Relaxed point defects in ZnSnO3 (R3c)

Each is one defect in a periodic cell, named by the atoms that it adds and removes. Nearby atoms may have rearranged, and its site needn't be the most stable one. Unless it was free, the lattice is the bulk crystal's, which may come from another functional.

One interstitial Se atom (O48SeSn16Zn16, charge -2), loosely relaxed in r2SCAN:
81
Lattice="-5.2697 -9.1274 0 -10.5394 0 0 -5.2697 -3.0425 -9.3479" pbc="T T T"
Zn -13.228 -7.566 -9.346
Zn -10.555 -3.045 -9.301
Sn -18.43 -10.647 -8.592
Sn -13.183 -10.633 -8.626
Sn -10.563 -6.097 -8.552
Sn -15.93 -6.015 -8.48
O -7.39 -6.573 -8.022
O -14.763 -4.236 -8.021
O -12.482 -8.976 -7.674
O -12.03 -2.973 -7.678
O -6.924 -2.964 -7.657
O -14.922 -10.812 -7.593
O -9.671 -10.766 -7.623
O -12.364 -6.248 -7.635
O -9.765 -4.468 -7.603
O -17.666 -9.192 -7.471
O -9.723 -7.567 -7.475
O -14.845 -7.508 -7.548
Zn -7.877 -4.706 -7.122
Zn -15.792 -9.152 -6.967
Zn -10.634 -9.199 -6.972
Zn -13.088 -4.523 -7.019
O -5.997 -5.191 -6.665
Sn -5.203 -3.127 -6.5
Sn -7.97 -7.67 -6.384
Sn -13.166 -7.62 -6.275
Sn -10.476 -3.047 -6.242
O -13.799 -3.228 -5.452
O -11.298 -10.461 -5.413
O -14.201 -9.07 -5.256
O -16.733 -7.846 -5.311
O -11.424 -7.753 -5.253
O -13.843 -5.985 -5.298
O -8.575 -5.984 -5.317
O -11.486 -4.539 -5.283
O -16.501 -10.577 -5.243
O -8.918 -9.066 -5.24
O -8.711 -3.207 -5.245
Zn -15.78 -6.216 -5.115
Zn -18.414 -10.649 -4.731
Zn -10.484 -6.127 -4.68
Zn -7.849 -1.533 -4.583
Se -5.624 -4.083 -4.26
Sn -10.561 -9.139 -3.965
Sn -15.828 -9.108 -3.921
Sn -13.117 -4.563 -3.935
Sn -8.011 -4.592 -3.823
O -12.338 -9.321 -2.964
O -9.811 -7.499 -2.975
O -15.081 -7.446 -2.989
O -12.114 -6.088 -2.983
O -9.787 -4.743 -2.965
O -12.409 -2.878 -2.98
O -7.07 -9.261 -2.945
O -4.274 -1.436 -2.943
O -7.436 -2.864 -2.779
O -9.636 -1.383 -2.823
O -7.016 -6.029 -2.721
Zn -13.19 -7.621 -2.375
O -3.876 -4.715 -2.386
Zn -7.963 -7.637 -2.303
Zn -10.562 -3.043 -2.213
Zn -5.357 -2.945 -2.133
Sn -10.568 -6.101 -1.596
Sn -5.256 -6.068 -1.601
Sn -2.667 -1.483 -1.635
Sn -8.017 -1.478 -1.491
O -8.694 -8.967 -0.655
O -13.922 -8.862 -0.74
O -11.299 -4.441 -0.698
O -11.574 -7.551 -0.613
O -6.284 -7.534 -0.582
O -8.827 -6.219 -0.551
O -6.046 -4.418 -0.621
O -9.065 -2.997 -0.57
O -3.792 -2.815 -0.603
O -11.488 -1.66 -0.563
O -6.204 -1.666 -0.545
O -14.101 -6.254 -0.436
Zn -13.255 -4.503 -0.422
Zn -15.795 -9.118 -0.104

One interstitial Se atom (O48SeSn16Zn16), loosely relaxed in r2SCAN:
81
Lattice="-5.2697 -9.1274 0 -10.5394 0 0 -5.2697 -3.0425 -9.3479" pbc="T T T"
Zn -13.229 -7.562 -9.344
Zn -10.546 -3.036 -9.296
Sn -18.395 -10.59 -8.629
Sn -13.17 -10.617 -8.614
Sn -10.565 -6.083 -8.603
Sn -15.894 -6.028 -8.494
O -7.335 -6.432 -8.053
O -14.96 -4.303 -7.767
O -9.654 -10.612 -7.726
O -9.799 -4.435 -7.653
O -12.092 -2.95 -7.659
O -14.921 -10.796 -7.583
O -17.677 -9.056 -7.557
O -12.431 -8.996 -7.643
O -9.596 -7.492 -7.562
O -12.349 -6.233 -7.646
O -6.834 -2.924 -7.637
O -14.835 -7.484 -7.531
Zn -7.927 -4.529 -7.247
Zn -15.814 -9.133 -6.962
Zn -13.122 -4.529 -7.017
Zn -10.56 -9.025 -6.943
Sn -5.098 -2.811 -6.451
O -6.409 -5.422 -6.37
Sn -13.137 -7.624 -6.306
Sn -7.904 -7.526 -6.33
Sn -10.501 -3.047 -6.257
O -13.875 -3.126 -5.373
O -11.269 -10.47 -5.341
O -8.938 -9.002 -5.286
O -16.696 -7.922 -5.277
O -11.404 -7.771 -5.275
O -13.756 -5.974 -5.299
O -11.539 -4.502 -5.296
O -8.712 -3.219 -5.272
O -16.535 -10.606 -5.248
O -14.198 -9.044 -5.239
O -8.711 -6.016 -5.201
Se -5.853 -4.582 -4.901
Zn -7.898 -10.555 -4.694
Zn -15.428 -6.632 -4.67
Zn -10.589 -6.106 -4.657
Zn -7.862 -1.534 -4.639
Sn -15.826 -9.25 -3.892
Sn -10.538 -9.103 -3.929
Sn -13.132 -4.503 -3.93
Sn -8.083 -4.595 -3.797
O -12.338 -9.307 -2.969
O -12.161 -6.029 -2.953
O -4.253 -1.458 -2.987
O -7.076 -9.304 -2.939
O -15.099 -7.536 -2.936
O -9.813 -7.5 -2.91
O -9.823 -4.7 -2.91
O -12.418 -2.914 -2.909
O -7.203 -2.929 -2.882
O -9.526 -1.503 -2.885
O -4.298 -4.646 -2.788
O -7.012 -6.016 -2.749
Zn -13.175 -7.613 -2.318
Zn -7.938 -7.644 -2.299
Zn -5.3 -2.997 -2.241
Zn -10.585 -3.032 -2.14
Sn -10.562 -6.09 -1.574
Sn -5.303 -6.053 -1.582
Sn -7.922 -1.507 -1.554
Sn -2.677 -1.508 -1.607
O -13.913 -8.949 -0.662
O -3.781 -2.931 -0.683
O -8.668 -9.002 -0.609
O -11.569 -7.56 -0.629
O -6.299 -7.548 -0.607
O -14.02 -6.222 -0.646
O -11.255 -4.447 -0.634
O -6.061 -4.447 -0.587
O -8.995 -2.943 -0.555
O -11.445 -1.66 -0.582
O -6.146 -1.659 -0.589
O -8.81 -6.216 -0.541
Zn -13.194 -4.517 -0.223
Zn -15.792 -9.121 -0.092

One interstitial Se atom (O48SeSn16Zn16, charge +2), loosely relaxed in r2SCAN:
81
Lattice="-5.2697 -9.1274 0 -10.5394 0 0 -5.2697 -3.0425 -9.3479" pbc="T T T"
Sn -18.443 -10.651 -8.685
Sn -13.191 -10.55 -8.609
Sn -10.618 -6.151 -8.613
Sn -15.716 -6.122 -8.612
O -7.119 -6.091 -7.801
O -9.619 -4.482 -7.802
O -6.975 -3.119 -7.796
O -9.673 -10.853 -7.673
O -17.735 -9.016 -7.672
O -12.395 -8.977 -7.672
O -14.747 -7.595 -7.676
O -12.376 -6.247 -7.672
O -12.11 -2.954 -7.676
O -14.952 -10.777 -7.639
O -9.536 -7.565 -7.648
O -15.031 -4.478 -7.645
Zn -10.53 -9.165 -7.056
Zn -15.843 -9.115 -7.059
Zn -13.146 -4.538 -7.057
Zn -7.906 -4.566 -6.637
Sn -13.174 -7.607 -6.309
Sn -7.935 -7.58 -6.349
Sn -5.281 -3.084 -6.348
Sn -10.498 -3.031 -6.348
O -11.313 -10.555 -5.436
O -16.528 -10.531 -5.366
O -14.176 -9.09 -5.358
O -8.974 -9.05 -5.37
O -16.655 -7.749 -5.439
O -11.388 -7.733 -5.358
O -13.961 -6 -5.357
O -11.556 -4.523 -5.439
O -14.03 -3.247 -5.368
Zn -18.448 -10.65 -5.312
O -8.635 -5.981 -5.3
O -6.315 -4.494 -5.298
O -8.763 -3.227 -5.298
Zn -10.532 -6.065 -4.683
Zn -5.292 -6.094 -4.68
Zn -7.891 -1.538 -4.684
Sn -15.743 -9.094 -4.041
Sn -10.607 -9.089 -4.038
Sn -13.176 -4.642 -4.041
Sn -7.905 -4.565 -3.87
O -12.377 -9.29 -3.05
O -15.039 -7.458 -3.049
O -9.792 -7.51 -3.006
O -12.118 -6.071 -3.048
O -6.864 -6.048 -2.994
O -9.709 -4.728 -2.996
O -4.407 -4.723 -3.003
O -7.145 -2.921 -2.995
O -9.514 -1.457 -3.005
O -6.822 -9.07 -2.85
Se -2.639 -1.526 -2.853
O -12.342 -3.258 -2.844
O -4.559 -1.36 -2.827
Zn -13.178 -7.607 -2.394
Zn -7.95 -7.573 -2.294
Zn -5.279 -3.098 -2.298
Zn -10.482 -3.026 -2.296
Sn -10.553 -6.08 -1.661
Sn -5.271 -6.099 -1.659
Sn -7.894 -1.515 -1.662
O -13.893 -9.017 -0.684
O -11.598 -7.526 -0.688
O -14.036 -6.286 -0.686
O -8.751 -6.237 -0.696
O -6.04 -4.465 -0.695
O -8.932 -2.997 -0.698
O -8.717 -8.905 -0.59
O -6.291 -7.501 -0.58
O -11.254 -4.499 -0.579
O -3.743 -3.098 -0.595
O -11.262 -1.692 -0.589
O -6.176 -1.702 -0.578
Zn -15.747 -9.06 -0.127
Zn -10.633 -9.112 -0.139
Zn -13.149 -4.655 -0.137
Zn -7.91 -4.565 -0.072
Sn -2.641 -1.522 -0.068

One interstitial Se atom (O48SeSn16Zn16, charge +4), loosely relaxed in r2SCAN:
81
Lattice="-5.2697 -9.1274 0 -10.5394 0 0 -5.2697 -3.0425 -9.3479" pbc="T T T"
Sn -7.905 -4.566 -9.009
Sn -18.445 -10.651 -8.7
Sn -13.202 -10.549 -8.636
Sn -10.615 -6.162 -8.637
Sn -15.709 -6.114 -8.636
O -9.692 -10.858 -7.694
O -14.963 -10.814 -7.674
O -17.733 -8.998 -7.695
O -12.388 -8.981 -7.701
O -14.759 -7.604 -7.701
O -9.504 -7.555 -7.676
O -12.379 -6.235 -7.7
O -7.075 -6.058 -7.689
O -15.06 -4.456 -7.673
O -9.616 -4.537 -7.69
O -7.027 -3.099 -7.69
O -12.101 -2.966 -7.695
Zn -10.524 -9.15 -7.086
Zn -15.838 -9.136 -7.087
Zn -13.169 -4.538 -7.086
Zn -7.907 -4.567 -6.412
Sn -13.175 -7.607 -6.324
Sn -7.934 -7.575 -6.337
Sn -5.288 -3.085 -6.336
Sn -10.497 -3.038 -6.337
Zn -18.446 -10.654 -5.497
O -11.29 -10.553 -5.405
O -16.544 -10.516 -5.42
O -14.163 -9.104 -5.368
O -8.975 -9.074 -5.42
O -16.668 -7.773 -5.406
O -11.383 -7.717 -5.37
O -13.978 -6.004 -5.368
O -11.571 -4.501 -5.404
O -14.01 -3.24 -5.42
O -8.63 -6.011 -5.211
O -6.295 -4.472 -5.21
O -8.792 -3.218 -5.211
Zn -5.298 -6.122 -4.692
Zn -10.556 -6.047 -4.692
Zn -7.864 -1.529 -4.69
Sn -15.751 -9.13 -4.075
Sn -10.568 -9.078 -4.075
Sn -13.206 -4.615 -4.075
Sn -7.905 -4.565 -3.757
O -7.169 -9.282 -3.204
O -12.36 -2.84 -3.203
O -4.189 -1.567 -3.202
O -12.298 -9.303 -3.035
O -9.791 -7.57 -2.956
O -15.084 -7.515 -3.038
O -6.846 -6.076 -2.98
O -12.142 -5.999 -3.037
O -9.742 -4.723 -2.979
O -4.356 -4.695 -2.953
O -7.126 -2.892 -2.978
O -9.564 -1.426 -2.955
Zn -13.175 -7.605 -2.442
Se -2.637 -1.52 -2.432
Zn -7.937 -7.574 -2.283
Zn -5.282 -3.089 -2.284
Zn -10.498 -3.029 -2.284
Sn -10.569 -6.076 -1.651
Sn -5.263 -6.117 -1.651
Sn -7.881 -1.501 -1.649
O -13.876 -9.018 -0.69
O -6.344 -7.594 -0.679
O -11.606 -7.509 -0.693
O -14.043 -6.3 -0.694
O -8.765 -6.239 -0.703
O -6.028 -4.476 -0.703
O -11.309 -4.406 -0.678
O -8.925 -2.984 -0.704
O -6.062 -1.698 -0.679
O -8.691 -9.018 -0.557
O -3.658 -3.023 -0.558
O -11.365 -1.661 -0.558
Zn -15.715 -9.083 -0.099
Zn -10.627 -9.067 -0.102
Zn -13.182 -4.674 -0.101
Zn -7.907 -4.566 -0.066

One interstitial Se atom (O48SeSn16Zn16, charge -1, atomic moments summing to 0.8 μB), loosely relaxed in r2SCAN:
81
Lattice="-5.2697 -9.1274 0 -10.5394 0 0 -5.2697 -3.0425 -9.3479" pbc="T T T"
Zn -10.546 -3.042 -9.293
Sn -18.421 -10.633 -8.621
Sn -13.184 -10.629 -8.63
Sn -10.564 -6.086 -8.56
Sn -15.894 -6.005 -8.482
O -14.818 -4.252 -7.971
O -7.317 -6.485 -7.944
O -9.666 -10.721 -7.672
O -12.472 -8.979 -7.674
O -12.053 -2.964 -7.675
O -6.907 -2.957 -7.664
O -14.923 -10.81 -7.59
O -12.359 -6.244 -7.637
O -9.777 -4.457 -7.606
O -17.679 -9.133 -7.531
O -9.656 -7.563 -7.537
O -14.862 -7.479 -7.504
Zn -7.901 -4.641 -7.08
Zn -15.808 -9.151 -6.979
Zn -10.617 -9.153 -6.979
Zn -13.096 -4.523 -7.018
O -6.056 -5.151 -6.506
Sn -5.186 -3.032 -6.504
Sn -7.966 -7.653 -6.353
Sn -13.154 -7.624 -6.285
Sn -10.491 -3.046 -6.245
O -11.286 -10.482 -5.414
O -13.834 -3.208 -5.447
O -16.514 -10.581 -5.251
O -14.199 -9.065 -5.259
O -16.746 -7.889 -5.304
O -11.404 -7.773 -5.279
O -13.814 -5.981 -5.298
O -8.618 -5.997 -5.293
O -11.502 -4.529 -5.279
O -8.709 -3.223 -5.253
O -8.928 -9.072 -5.249
Zn -15.7 -6.344 -5.079
Zn -18.418 -10.643 -4.71
Zn -10.526 -6.13 -4.666
Zn -7.858 -1.536 -4.622
Se -5.678 -4.2 -4.381
Sn -10.557 -9.145 -3.956
Sn -15.821 -9.146 -3.914
Sn -13.125 -4.544 -3.935
Sn -8.052 -4.61 -3.811
O -12.344 -9.322 -2.984
O -9.828 -7.495 -2.97
O -15.098 -7.443 -3.016
O -12.15 -6.061 -2.961
O -12.415 -2.888 -2.965
O -4.277 -1.471 -2.957
O -7.068 -9.282 -2.942
O -9.813 -4.726 -2.939
O -9.584 -1.43 -2.861
O -7.326 -2.901 -2.794
O -7.048 -6.024 -2.698
O -4.034 -4.636 -2.488
Zn -13.203 -7.621 -2.373
Zn -7.973 -7.654 -2.314
Zn -10.576 -3.033 -2.182
Zn -5.329 -2.982 -2.15
Sn -10.582 -6.095 -1.582
Sn -5.276 -6.072 -1.604
Sn -2.67 -1.497 -1.623
Sn -7.974 -1.491 -1.521
O -8.688 -8.972 -0.66
O -13.921 -8.893 -0.738
O -11.295 -4.438 -0.652
O -11.568 -7.564 -0.621
O -6.284 -7.539 -0.589
O -6.037 -4.428 -0.607
O -9.029 -2.988 -0.573
O -3.753 -2.85 -0.58
O -11.464 -1.67 -0.578
O -6.173 -1.665 -0.559
O -14.051 -6.245 -0.543
O -8.845 -6.212 -0.531
Zn -13.23 -4.5 -0.274
Zn -15.793 -9.121 -0.123
Zn -7.941 -4.533 -0.025

One interstitial Se atom (O48SeSn16Zn16, charge +1, atomic moments summing to 0.8 μB), loosely relaxed in r2SCAN:
81
Lattice="-5.2697 -9.1274 0 -10.5394 0 0 -5.2697 -3.0425 -9.3479" pbc="T T T"
Sn -18.455 -10.624 -8.693
Sn -13.22 -10.641 -8.646
Sn -15.812 -6.106 -8.632
Sn -10.517 -6.104 -8.621
O -15.166 -10.84 -7.92
O -9.702 -10.813 -7.739
O -17.71 -9 -7.707
O -12.316 -6.226 -7.676
O -15.066 -4.472 -7.681
O -9.797 -4.457 -7.712
O -12.252 -3.01 -7.717
O -12.435 -9.019 -7.628
O -14.762 -7.565 -7.642
O -9.491 -7.553 -7.621
O -7.045 -6.228 -7.643
O -6.899 -2.955 -7.617
Zn -15.855 -9.117 -7.119
Zn -10.527 -9.138 -7.045
Zn -13.214 -4.579 -7.013
Zn -7.927 -4.571 -7.04
Sn -10.674 -3.072 -6.439
Sn -5.198 -3.059 -6.362
Sn -7.847 -7.595 -6.303
Sn -13.114 -7.527 -6.316
Se -13.73 -10.66 -5.615
O -16.519 -10.517 -5.378
O -11.602 -4.513 -5.364
O -8.887 -3.471 -5.417
O -13.972 -3.225 -5.351
O -10.84 -10.477 -5.348
O -16.593 -7.764 -5.336
O -11.324 -7.752 -5.312
O -8.633 -6.017 -5.301
O -13.928 -5.944 -5.341
O -6.294 -4.419 -5.267
O -8.747 -9.019 -5.238
O -14.12 -8.829 -5.146
Zn -15.798 -6.062 -4.684
Zn -10.532 -6.021 -4.709
Zn -13.132 -1.56 -4.692
Zn -6.909 -1.799 -4.07
Sn -13.168 -4.563 -3.963
Sn -15.805 -9.109 -3.92
Sn -10.323 -8.991 -3.944
Sn -7.905 -4.655 -3.933
O -7.019 -9.295 -2.954
O -15.02 -7.493 -2.953
O -6.812 -6.066 -2.998
O -12.104 -6.032 -3.032
O -9.693 -4.703 -2.984
O -4.401 -4.718 -2.978
O -12.403 -2.922 -3.01
O -12.123 -9.331 -2.893
O -9.682 -7.408 -2.941
O -4.205 -1.452 -2.949
O -9.519 -1.428 -2.88
O -7.142 -3.118 -2.765
Zn -13.119 -7.638 -2.42
Zn -10.531 -3.026 -2.361
Zn -7.828 -7.612 -2.278
Zn -5.169 -3.06 -2.216
Sn -10.539 -6.055 -1.622
Sn -5.237 -6.09 -1.62
Sn -2.601 -1.528 -1.621
Sn -7.941 -1.518 -1.519
O -13.953 -8.99 -0.672
O -8.632 -9.02 -0.676
O -11.625 -7.548 -0.748
O -14.01 -6.214 -0.656
O -11.3 -4.442 -0.655
O -6.326 -7.529 -0.64
O -8.749 -6.217 -0.644
O -5.984 -4.495 -0.593
O -8.944 -3.007 -0.602
O -3.656 -2.989 -0.645
O -11.39 -1.683 -0.61
O -6.119 -1.71 -0.634
Zn -10.545 -9.118 -0.164
Zn -5.294 -9.106 -0.044
Zn -13.173 -4.561 -0.004
Zn -7.876 -4.565 -0.022

One interstitial Se atom (O48SeSn16Zn16, charge +3, atomic moments summing to 0.8 μB), loosely relaxed in r2SCAN:
81
Lattice="-5.2697 -9.1274 0 -10.5394 0 0 -5.2697 -3.0425 -9.3479" pbc="T T T"
Sn -7.907 -4.566 -9.203
Sn -18.444 -10.651 -8.689
Sn -13.198 -10.553 -8.618
Sn -10.613 -6.156 -8.62
Sn -15.716 -6.115 -8.619
O -7.103 -6.07 -7.751
O -9.611 -4.506 -7.751
O -14.965 -10.796 -7.653
O -9.673 -10.85 -7.667
O -17.734 -9.017 -7.668
O -12.396 -8.974 -7.698
O -14.748 -7.596 -7.698
O -9.516 -7.563 -7.656
O -12.38 -6.247 -7.699
O -15.043 -4.46 -7.654
O -7.002 -3.117 -7.749
O -12.115 -2.954 -7.669
Zn -10.535 -9.157 -7.079
Zn -15.836 -9.116 -7.08
Zn -13.152 -4.545 -7.079
Zn -7.906 -4.568 -6.528
Sn -13.174 -7.607 -6.324
Sn -7.928 -7.58 -6.333
Sn -5.285 -3.078 -6.333
Sn -10.504 -3.039 -6.333
Zn -18.445 -10.65 -5.425
O -16.542 -10.543 -5.355
O -11.318 -10.535 -5.448
O -14.169 -9.1 -5.376
O -8.952 -9.057 -5.356
O -16.639 -7.754 -5.447
O -11.383 -7.722 -5.377
O -13.972 -6 -5.377
O -11.57 -4.535 -5.447
O -14.033 -3.223 -5.355
O -8.628 -5.999 -5.255
O -6.305 -4.477 -5.254
O -8.783 -3.225 -5.255
Zn -10.538 -6.057 -4.682
Zn -5.296 -6.1 -4.681
Zn -7.883 -1.539 -4.684
Sn -15.737 -9.105 -4.065
Sn -10.599 -9.078 -4.063
Sn -13.19 -4.64 -4.064
Sn -7.906 -4.565 -3.826
O -12.343 -9.291 -3.044
O -6.949 -9.098 -3.009
O -15.053 -7.483 -3.046
O -9.805 -7.534 -2.983
O -6.854 -6.055 -2.984
O -12.132 -6.045 -3.045
O -9.722 -4.731 -2.985
O -4.381 -4.724 -2.981
O -12.308 -3.129 -3.006
O -7.141 -2.909 -2.984
O -4.464 -1.465 -3.001
O -9.526 -1.433 -2.984
Se -2.637 -1.524 -2.71
Zn -13.178 -7.607 -2.408
Zn -7.958 -7.557 -2.284
Zn -5.288 -3.116 -2.284
Zn -10.469 -3.024 -2.287
Sn -10.567 -6.078 -1.656
Sn -5.266 -6.113 -1.655
Sn -7.885 -1.504 -1.657
O -13.886 -9.017 -0.682
O -11.602 -7.519 -0.683
O -14.039 -6.292 -0.684
O -8.76 -6.243 -0.7
O -6.029 -4.467 -0.701
O -8.933 -2.988 -0.702
O -8.7 -8.96 -0.581
O -6.312 -7.545 -0.62
O -11.282 -4.459 -0.619
O -3.703 -3.059 -0.581
O -11.312 -1.68 -0.581
O -6.123 -1.696 -0.62
Zn -15.734 -9.075 -0.116
Zn -10.624 -9.09 -0.123
Zn -13.167 -4.661 -0.119
Zn -7.908 -4.566 -0.071
